Relaxed surfaces of GaSb (F-43m)

Miller indices refer to the conventional cell with roughly a = 6.1 Å. A slab's termination, or an adsorbate's site, needn't be the most stable one. Unless it was free, the lattice is the bulk crystal's, which may come from another functional.

A (110) slab (4 Ga and 4 Sb atoms), relaxed in r2SCAN+rVV10:
8
Lattice="4.3158 0 0 0 6.1035 0 0 0 20.7538" pbc="T T F"
Sb 2.158 1.564 6.84
Ga 0 0.299 7.653
Ga 2.158 2.872 9.168
Sb 0 4.416 9.364
Sb 2.158 1.365 11.389
Ga 0 5.924 11.586
Ga 2.158 3.35 13.101
Sb 0 4.616 13.913

A (110) slab with O added as an adsorbate (8 Ga, 1 O and 8 Sb atoms), relaxed in r2SCAN+rVV10 with the first 8 atoms held:
17
Lattice="4.3158 6.1035 0 -4.3158 6.1035 0 0 0 20.7538" pbc="T T F"
Sb -2.158 7.668 5.59
Sb 2.158 7.668 5.59
Ga 0 0.299 6.403
Ga 0 6.402 6.403
Ga -2.158 8.976 7.918
Ga 2.158 8.976 7.918
Sb 0 4.416 8.114
Sb 0 10.52 8.114
Sb 2.153 7.299 9.97
Sb -2.176 7.542 10.18
Ga -0.063 5.924 10.327
Ga 0.04 12.01 10.322
O 2.246 8.137 11.729
Ga 2.15 3.439 11.937
Ga -2.14 3.74 12.254
Sb 0.133 4.926 12.77
Sb -0.119 10.993 12.757

A (110) slab (8 Ga and 8 Sb atoms), relaxed in r2SCAN+rVV10 with the first 8 atoms held:
16
Lattice="4.3158 6.1035 0 -4.3158 6.1035 0 0 0 20.7538" pbc="T T F"
Sb -2.158 7.668 5.59
Sb 2.158 7.668 5.59
Ga 0 0.299 6.403
Ga 0 6.402 6.403
Ga -2.158 8.976 7.918
Ga 2.158 8.976 7.918
Sb 0 4.416 8.114
Sb 0 10.52 8.114
Sb -2.158 7.465 10.141
Sb 2.158 7.47 10.141
Ga 0.001 5.922 10.336
Ga -0.002 12.025 10.336
Ga 2.159 3.346 11.853
Ga -2.157 3.353 11.852
Sb 0.002 4.614 12.667
Sb 0 10.717 12.667

A (110) slab with S added as an adsorbate (8 Ga, 1 S and 8 Sb atoms), relaxed in r2SCAN+rVV10 with the first 8 atoms held:
17
Lattice="4.3158 6.1035 0 -4.3158 6.1035 0 0 0 20.7538" pbc="T T F"
Sb -2.158 7.668 5.59
Sb 2.158 7.668 5.59
Ga 0 0.299 6.403
Ga 0 6.402 6.403
Ga -2.158 8.976 7.918
Ga 2.158 8.976 7.918
Sb 0 4.416 8.114
Sb 0 10.52 8.114
Sb -2.062 7.448 10.11
Sb 2.177 7.561 10.203
Ga 0.035 12.085 10.214
Ga 0.098 5.853 10.398
Ga -2.136 3.511 11.937
Ga 1.134 2.301 12.265
Sb -0.073 10.838 12.549
Sb 0.076 4.624 12.786
S -3.63 6.771 13.735

A (110) slab with S added as an adsorbate (8 Ga, 1 S and 8 Sb atoms), relaxed in r2SCAN+rVV10 with the first 8 atoms held:
17
Lattice="4.3158 6.1035 0 -4.3158 6.1035 0 0 0 20.7538" pbc="T T F"
Sb -2.158 7.668 5.59
Sb 2.158 7.668 5.59
Ga 0 0.299 6.403
Ga 0 6.402 6.403
Ga -2.158 8.976 7.918
Ga 2.158 8.976 7.918
Sb 0 4.416 8.114
Sb 0 10.52 8.114
Sb -2.12 7.393 10.079
Sb 2.151 7.567 10.185
Ga 0.087 5.871 10.336
Ga -0.031 12.061 10.342
Ga -2.493 3.544 11.816
Ga -2.119 9.111 12.027
Sb -0.322 10.84 12.71
Sb -0.475 4.936 12.793
S 0.444 2.712 13.355

A (110) slab with S added as an adsorbate (8 Ga, 1 S and 8 Sb atoms), relaxed in r2SCAN+rVV10 with the first 8 atoms held:
17
Lattice="4.3158 6.1035 0 -4.3158 6.1035 0 0 0 20.7538" pbc="T T F"
Sb -2.158 7.668 5.59
Sb 2.158 7.668 5.59
Ga 0 0.299 6.403
Ga 0 6.402 6.403
Ga -2.158 8.976 7.918
Ga 2.158 8.976 7.918
Sb 0 4.416 8.114
Sb 0 10.52 8.114
Sb -2.161 7.491 10.172
Sb 2.162 7.489 10.17
Ga 0 5.953 10.257
Ga 0.001 12.01 10.385
Ga -1.963 9.32 12.059
Ga 1.958 9.317 12.057
Sb -0.003 4.507 12.467
Sb -0.001 10.859 12.819
S 0.002 6.55 13.623
